Crystal record: SrCu2S4 (I41/a)

This crystal was modelled from SrCu2O4 (I41/a; itself a constructed crystal) by replacing O by S.

Method
Structure relaxed by r2SCAN in the program VASP. Relaxed separately: PBEsol (VASP) and the machine-learned potential MACE-MPA-0.

Computing times, on virtual CPUs of a shared Intel Xeon server
Method | k-points | One run
r2SCAN (VASP) | 6×6×6 | not given
PBEsol (VASP) | 6×6×6 | not given
MACE-MPA-0 | n/a | under 1 s on 1 CPU
PBEsol+DMFT (w2dynamics) | 6×6×6 | 17 min on 8 CPUs
One run is the wall time to compute the 14-atom cell from scratch, at fixed geometry with those k-points, plus any analysis of its bands, orbitals and charges, which differs between methods. DMFT's k-points and times are for primitive cells, which can have fewer atoms, and one run covers its bands and all the iterations of its loop.

A machine-learned potential finds that this structure, once disturbed, distorts and gains at least 6 meV per atom. Relaxed with PBEsol (Quantum ESPRESSO) in place of PBEsol (VASP), this cell has proportions that differ by 2%, so its geometry is uncertain. The formation energy's elemental references include the S8 molecule. Optical values are for the mean permittivity over polarisations, from direct transitions, broadened by 0.1 eV or more, and lack excitons, local fields and phonons. They have a k-mesh of their own (8×8×8), which can leave them a few per cent off. In tests on known crystals, the index and extinction at 193 nm were typically 0.1 off, and at times 0.6.

Structure
The crystal is tetragonal (I41/a). Its primitive cell in fractional coordinates:
a, b, c = 7.588, 7.588, 7.588 Å; α, β, γ = 123.07°, 123.07°, 84.76°
S 0.716 0.6049 0.4197
S 0.034 0.6451 0.0803
S 0.3549 0.4352 0.3889
S 0.3951 0.8148 0.1111
S 0.1852 0.2962 0.5803
S 0.5648 0.9538 0.9197
S 0.0462 0.966 0.6111
S 0.7038 0.284 0.8889
Cu 0.875 0.625 0.25
Cu 0.375 0.625 0.25
Cu 0.375 0.625 0.75
Cu 0.375 0.125 0.75
Sr 0.75 0.25 0.5
Sr 0 0 0

Stability
At 0 K, MACE-MPA-0 finds no imaginary vibration at the zone centre.

Properties
Property | r2SCAN | PBEsol | MACE-MPA-0
Formation energy (eV/atom) | −0.741 | −0.632 | −0.618
Volume per atom (Å³) | 20.95 | 20.51 | 21.72
Reflectance at 589 nm (%) | 49.5 | 45.4 | n/a
Refractive index at 589 nm | 1.84 | 1.70 | n/a
Extinction coefficient at 193 nm | 1.32 | 1.60 | n/a
Bulk modulus (GPa) | n/a | n/a | 58

It has no band gap in r2SCAN, and the states at the Fermi level are mainly S p. Dynamical mean-field theory (PBEsol+DMFT in w2dynamics; U = 9.4 eV and J = 0.98 eV on Cu d; a static U of 3 eV on S p) describes the paramagnet at 600 K. Such results depend on U and J, and some true Mott insulators stay metals. The paramagnet is a Fermi liquid. It has a mass enhancement of 1.0 and no large unscreened d moment.